Relaxed structures: Pm-3m RbMnF3(100) on F-43m InP(100)

1 cell of RbMnF3(100) on 2 of InP(100), with [01-1] along [001]; the film is strained by −0.9% and −0.9% in the plane and +1.1% along its normal. The learned potential PET-MAD placed the film on the substrate, for up to three pairs of terminations. DFT then relaxed up to 6 Å on each side of the interface, with the rest of the substrate held and the rest of the film rigid, and the same atoms of each slab alone.

The interface (30 F, 16 In, 10 Mn, 16 P and 10 Rb atoms), relaxed in r2SCAN+rVV10:
82
Lattice="4.162 4.162 0 -4.162 4.162 0 0 0 56" pbc="T T F"
In -0.001 0.005 7.032
P 0.001 2.387 7.239
P 0.001 5.946 7.237
In -2.08 6.242 8.792
In 2.078 6.242 8.793
P -2.088 4.161 10.28
P 2.088 4.16 10.281
In 0 0 11.744
In 0 4.162 11.744
P 0 2.081 13.216
P 0 6.243 13.216
In -2.081 2.081 14.687
In 2.081 2.081 14.687
P -2.081 4.162 16.158
P 2.081 4.162 16.158
In 0 0 17.63
In 0 4.162 17.63
P 0 2.081 19.102
P 0 6.243 19.102
In -2.081 2.081 20.573
In 2.081 2.081 20.573
P -2.081 4.162 22.044
P 2.081 4.162 22.044
In 0 0 23.516
In 0 4.162 23.516
P 0.001 2.092 24.987
P 0.001 6.232 24.986
In -2.08 2.083 26.467
In 2.082 2.082 26.467
P -2.383 4.164 28.003
P 2.386 4.164 28.002
In 0.002 4.163 28.388
F 0.004 4.178 30.59
Mn -2.194 4.175 30.693
Mn 2.201 4.175 30.692
F -2.075 2.094 30.753
F 2.082 2.093 30.753
F 0.003 0.013 31.03
Rb 0.004 2.126 32.823
F -1.993 4.175 32.791
F 2 4.175 32.79
Rb 0.004 6.224 32.823
F 0.006 0.014 34.892
F -2.076 2.093 34.923
F 2.087 2.096 34.924
Mn -2.075 4.175 34.916
Mn 2.085 4.175 34.916
F 0.004 4.176 34.959
Rb 0.005 2.095 37.03
F -2.076 4.176 37.03
F 2.086 4.176 37.03
Rb 0.005 6.257 37.03
F 0.005 0.014 39.154
F -2.076 2.095 39.154
F 2.086 2.095 39.154
Mn -2.076 4.176 39.154
F 0.005 4.176 39.154
Mn 2.086 4.176 39.154
Rb 0.005 2.095 41.277
F -2.076 4.176 41.277
F 2.086 4.176 41.277
Rb 0.005 6.257 41.277
F 0.005 0.014 43.401
F -2.076 2.095 43.401
F 2.086 2.095 43.401
Mn -2.076 4.176 43.401
F 0.005 4.176 43.401
Mn 2.086 4.176 43.401
Rb 0.004 2.093 45.396
F -2.077 4.174 45.419
F 2.085 4.174 45.419
Rb 0.004 6.255 45.395
F 0.003 0.01 47.431
F -2.078 2.094 47.43
F 2.083 2.094 47.429
Mn -2.079 4.175 47.448
F 0.003 4.172 47.43
Mn 2.084 4.175 47.448
Rb 0.005 2.093 49.382
F -2.079 4.174 49.421
F 2.083 4.173 49.421
Rb 0.002 6.254 49.381

The strained slab of Pm-3m RbMnF3(100) alone (30 F, 10 Mn and 10 Rb atoms), relaxed in r2SCAN+rVV10:
50
Lattice="4.162 4.162 0 -4.162 4.162 0 0 0 32" pbc="T T F"
F -0.001 0.022 6.543
F -2.071 2.109 6.544
F 2.091 2.094 6.543
F 0.014 4.185 6.544
Mn -2.074 4.184 6.579
Mn 2.09 4.183 6.579
Rb 0.009 2.103 8.631
Rb 0.01 6.264 8.631
F -2.072 4.185 8.654
F 2.091 4.183 8.653
F 0.009 0.021 10.764
F -2.072 2.103 10.764
F 2.09 2.102 10.765
Mn -2.072 4.184 10.767
F 0.009 4.184 10.764
Mn 2.09 4.184 10.767
Rb 0.01 2.103 12.872
F -2.071 4.184 12.872
F 2.091 4.184 12.872
Rb 0.01 6.265 12.872
F 0.01 0.022 14.995
F -2.071 2.103 14.995
F 2.091 2.103 14.995
Mn -2.071 4.184 14.995
F 0.01 4.184 14.995
Mn 2.091 4.184 14.995
Rb 0.01 2.103 17.119
F -2.071 4.184 17.119
F 2.091 4.184 17.119
Rb 0.01 6.265 17.119
F 0.01 0.022 19.242
F -2.071 2.103 19.242
F 2.091 2.103 19.242
Mn -2.071 4.184 19.242
F 0.01 4.184 19.242
Mn 2.091 4.184 19.242
Rb 0.009 2.101 21.238
Rb 0.009 6.263 21.237
F -2.072 4.181 21.261
F 2.09 4.182 21.261
F 0.008 0.018 23.273
F -2.073 2.102 23.272
F 2.088 2.102 23.271
Mn -2.074 4.183 23.29
F 0.008 4.18 23.272
Mn 2.089 4.183 23.289
Rb 0.01 2.101 25.224
Rb 0.007 6.262 25.223
F -2.074 4.182 25.262
F 2.088 4.181 25.263

The interface (30 F, 16 In, 10 Mn, 16 P and 10 Rb atoms), relaxed in r2SCAN+rVV10:
82
Lattice="4.162 4.162 0 -4.162 4.162 0 0 0 56" pbc="T T F"
In -0.001 0.005 6.731
P 0.001 2.387 6.938
P 0.001 5.946 6.936
In -2.08 6.242 8.491
In 2.078 6.242 8.492
P -2.088 4.161 9.979
P 2.088 4.16 9.979
In 0 0 11.443
In 0 4.162 11.443
P 0 2.081 12.914
P 0 6.243 12.914
In -2.081 2.081 14.386
In 2.081 2.081 14.386
P -2.081 4.162 15.857
P 2.081 4.162 15.857
In 0 0 17.329
In 0 4.162 17.329
P 0 2.081 18.8
P 0 6.243 18.8
In -2.081 2.081 20.272
In 2.081 2.081 20.272
P -2.081 4.162 21.743
P 2.081 4.162 21.743
In 0 0 23.215
In 0 4.162 23.215
P 0.001 2.087 24.681
P 0.001 6.237 24.682
In -2.08 2.083 26.159
In 2.081 2.083 26.159
P -2.367 4.164 27.713
P 2.37 4.164 27.713
In 0.001 4.167 28.181
F 0.003 4.177 30.48
F 0.005 0.019 30.747
Rb -2.079 2.096 30.693
Rb 2.086 2.096 30.693
Mn 0.005 0.018 32.742
F 0.006 6.234 32.749
F 0.004 2.125 32.75
F -2.051 4.18 32.761
Mn 0.005 4.179 32.751
F 2.06 4.178 32.761
F 0.006 0.019 34.858
Rb -2.075 2.1 34.859
Rb 2.087 2.1 34.858
F 0.006 4.181 34.867
Mn 0.006 0.02 36.981
F 0.006 2.101 36.981
F -2.075 4.182 36.981
Mn 0.006 4.182 36.981
F 2.087 4.182 36.981
F 0.006 6.263 36.981
F 0.006 0.02 39.104
Rb -2.075 2.101 39.104
Rb 2.087 2.101 39.104
F 0.006 4.182 39.104
Mn 0.006 0.02 41.228
F 0.006 2.101 41.228
F -2.075 4.182 41.228
Mn 0.006 4.182 41.228
F 2.087 4.182 41.228
F 0.006 6.263 41.228
F 0.006 0.02 43.351
Rb -2.075 2.101 43.351
Rb 2.087 2.101 43.351
F 0.006 4.182 43.351
Mn 0.004 0.021 45.357
F 0.003 2.103 45.37
F -2.077 4.181 45.372
Mn 0.004 4.182 45.357
F 2.085 4.181 45.371
F 0.004 6.263 45.37
F 0.002 0.019 47.369
F 0.003 4.18 47.367
Rb -2.078 2.101 47.453
Rb 2.086 2.099 47.454
Mn 0.003 0.021 49.377
Mn 0.001 4.181 49.376
F 0.002 1.917 49.485
F -1.894 4.181 49.484
F 1.897 4.18 49.486
F 0.001 6.449 49.485

The strained slab of Pm-3m RbMnF3(100) alone (30 F, 10 Mn and 10 Rb atoms), relaxed in r2SCAN+rVV10:
50
Lattice="4.162 4.162 0 -4.162 4.162 0 0 0 32" pbc="T T F"
F 0.002 0.022 6.494
F 0.002 4.184 6.494
Rb -2.078 2.103 6.607
Rb 2.084 2.103 6.607
Mn 0.003 0.023 8.572
F 0.003 2.104 8.618
F -2.078 4.184 8.618
Mn 0.003 4.185 8.572
F 2.084 4.184 8.618
F 0.003 6.266 8.618
F 0.005 0.024 10.674
Rb -2.075 2.105 10.703
Rb 2.087 2.105 10.703
F 0.006 4.186 10.674
Mn 0.008 0.026 12.759
F 0.008 2.107 12.759
F -2.073 4.188 12.759
Mn 0.008 4.188 12.759
F 2.089 4.188 12.759
F 0.008 6.269 12.759
F 0.008 0.026 14.882
Rb -2.073 2.107 14.882
Rb 2.089 2.107 14.882
F 0.008 4.188 14.882
Mn 0.008 0.026 17.006
F 0.008 2.107 17.006
F -2.073 4.188 17.006
Mn 0.008 4.188 17.006
F 2.089 4.188 17.006
F 0.008 6.269 17.006
F 0.008 0.026 19.13
Rb -2.073 2.107 19.13
Rb 2.089 2.107 19.13
F 0.008 4.188 19.13
Mn 0.006 0.026 21.135
F 0.005 2.109 21.148
F -2.075 4.187 21.15
Mn 0.006 4.188 21.135
F 2.087 4.187 21.149
F 0.005 6.269 21.148
F 0.004 0.025 23.147
F 0.005 4.186 23.146
Rb -2.076 2.106 23.231
Rb 2.088 2.105 23.232
Mn 0.005 0.027 25.155
Mn 0.003 4.187 25.154
F 0.003 1.923 25.263
F -1.893 4.186 25.262
F 1.899 4.186 25.264
F 0.003 6.455 25.263

The interface (30 F, 16 In, 10 Mn, 16 P and 10 Rb atoms), relaxed in r2SCAN+rVV10:
82
Lattice="4.162 4.162 0 -4.162 4.162 0 0 0 57.6" pbc="T T F"
P 0.004 6.188 6.562
In -1.606 6.25 8.384
In 1.603 6.253 8.394
P -2.086 4.17 9.795
P 2.081 4.167 9.792
In -0.003 0.025 11.291
In -0.002 4.137 11.287
P 0 2.081 12.755
P 0 6.243 12.755
In -2.081 2.081 14.227
In 2.081 2.081 14.227
P -2.081 4.162 15.698
P 2.081 4.162 15.698
In 0 0 17.17
In 0 4.162 17.17
P 0 2.081 18.641
P 0 6.243 18.641
In -2.081 2.081 20.113
In 2.081 2.081 20.113
P -2.081 4.162 21.584
P 2.081 4.162 21.584
In 0 0 23.056
In 0 4.162 23.056
P 0 2.081 24.527
P 0 6.243 24.527
In -2.078 6.243 25.968
In 2.069 6.243 26.033
P 2.185 4.119 27.484
P -1.977 4.206 27.484
In 0.14 0.337 28.933
In 0.14 3.826 28.933
P -0.837 2.081 30.351
F -1.954 6.246 32.63
Mn 0.094 2.084 32.668
F -4.047 4.17 32.743
F 0.115 4.159 32.741
Mn 0.092 6.246 32.772
F -2.027 2.084 33.005
F 0.185 2.084 34.746
Rb -1.975 4.178 34.785
Rb 2.187 4.151 34.785
F 0.013 6.246 34.826
F -1.966 2.083 36.893
Mn 0.115 2.084 36.878
F -4.047 4.168 36.916
F 0.113 4.161 36.916
Mn 0.11 6.246 36.914
F -1.971 6.247 36.951
F 0.119 2.084 39.018
Rb -1.962 4.165 39.018
Rb 2.2 4.165 39.018
F 0.119 6.246 39.018
F -1.962 2.084 41.142
Mn 0.119 2.084 41.142
F -4.043 4.165 41.142
F 0.119 4.165 41.142
F -1.962 6.246 41.142
Mn 0.119 6.246 41.142
F 0.119 2.084 43.265
Rb -1.962 4.165 43.265
Rb 2.2 4.165 43.265
F 0.119 6.246 43.265
F -1.962 2.084 45.389
Mn 0.119 2.084 45.389
F -4.043 4.165 45.389
F 0.119 4.165 45.389
F -1.962 6.246 45.389
Mn 0.119 6.246 45.389
F 0.118 2.082 47.407
Rb -1.963 4.164 47.384
Rb 2.199 4.164 47.383
F 0.118 6.244 47.407
F -1.964 2.081 49.419
Mn 0.116 2.083 49.436
F -4.045 4.165 49.418
F 0.116 4.165 49.418
F -1.964 6.242 49.419
Mn 0.117 6.245 49.436
F 0.116 2.083 51.409
Rb -1.962 4.164 51.37
Rb 2.197 4.162 51.369
F 0.116 6.244 51.41
